Relaxed crystal structures

Rb2BaCl4 (I-42d), relaxed in r2SCAN0:
{"group": "I-42d", "cell": {"a": 9.511, "c": 9.665}, "sites": [["Rb", "8d", 0.3874, 0.25, 0.125], ["Ba", "4a", 0, 0, 0], ["Cl", "16e", 0.0696, 0.1808, 0.2896]]}

Rb2MgCl4 (I4/mmm), relaxed in r2SCAN0:
{"group": "I4/mmm", "cell": {"a": 4.979, "c": 16.169}, "sites": [["Rb", "4e", 0, 0, 0.3573], ["Mg", "2a", 0, 0, 0], ["Cl", "4c", 0, 0.5, 0], ["Cl", "4e", 0, 0, 0.1546]]}

K2BeF4 (Pnma), relaxed in r2SCAN0:
{"group": "Pnma", "cell": {"a": 7.25, "b": 5.594, "c": 9.767}, "sites": [["K", "4c", 0.6574, 0.25, 0.408], ["K", "4c", 0.986, 0.25, 0.6912], ["Be", "4c", 0.2339, 0.25, 0.4201], ["F", "4c", 0.0229, 0.25, 0.4148], ["F", "4c", 0.3078, 0.25, 0.5687], ["F", "8d", 0.3101, 0.0259, 0.3485]]}

Na2BeF4 (Pnma), relaxed in r2SCAN0:
{"group": "Pbnm", "cell": {"a": 4.833, "b": 10.797, "c": 6.47}, "sites": [["Na", "4a", 0, 0, 0], ["Na", "4c", 0.988, 0.2787, 0.25], ["Be", "4c", 0.426, 0.0959, 0.25], ["F", "4c", 0.7426, 0.0937, 0.25], ["F", "4c", 0.1957, 0.4623, 0.25], ["F", "8d", 0.3026, 0.1609, 0.0578]]}

Li2BeF4 (R-3), relaxed in r2SCAN0:
{"group": "R-3", "cell": {"a": 13.175, "c": 8.801}, "sites": [["Li", "18f", 0.0166, 0.2078, 0.0851], ["Li", "18f", 0.0207, 0.2147, 0.4183], ["Be", "18f", 0.212, 0.1965, 0.2496], ["F", "18f", 0.1053, 0.2156, 0.252], ["F", "18f", 0.3235, 0.318, 0.249], ["F", "18f", 0.2098, 0.1274, 0.3932], ["F", "18f", 0.2047, 0.1285, 0.1038]]}

Li2BeF4 (Pnma), relaxed in r2SCAN0:
{"group": "Pbnm", "cell": {"a": 4.505, "b": 9.691, "c": 5.67}, "sites": [["Li", "4a", 0, 0, 0], ["Li", "4c", 0.9877, 0.2771, 0.25], ["Be", "4c", 0.4184, 0.0929, 0.25], ["F", "4c", 0.7553, 0.0897, 0.25], ["F", "4c", 0.2239, 0.4455, 0.25], ["F", "8d", 0.2768, 0.1622, 0.0325]]}

Li2BeF4 (Fd-3m), relaxed in r2SCAN0:
{"group": "Fd-3m", "origin": 2, "cell": {"a": 7.665}, "sites": [["Li", "16d", 0.5, 0.5, 0.5], ["Be", "8a", 0.125, 0.125, 0.125], ["F", "32e", 0.2431, 0.2431, 0.2431]]}

Li2MgF4 (P4122), relaxed in r2SCAN0:
{"group": "P4_122", "cell": {"a": 5.795, "c": 8.153}, "sites": [["Li", "4a", 0, 0.2237, 0], ["Mg", "4b", 0.5, 0.2351, 0], ["Li", "4c", 0.2502, 0.2502, 0.375], ["F", "8d", 0.9889, 0.2541, 0.2425], ["F", "8d", 0.521, 0.2573, 0.2405]]}

Li2BeF4 (Pbam), relaxed in r2SCAN0:
{"group": "Pbam", "cell": {"a": 4.705, "b": 8.732, "c": 2.669}, "sites": [["Li", "4h", 0.0289, 0.2955, 0.5], ["Be", "2a", 0, 0, 0], ["F", "4h", 0.2107, 0.0718, 0.5], ["F", "4g", 0.3116, 0.3337, 0]]}
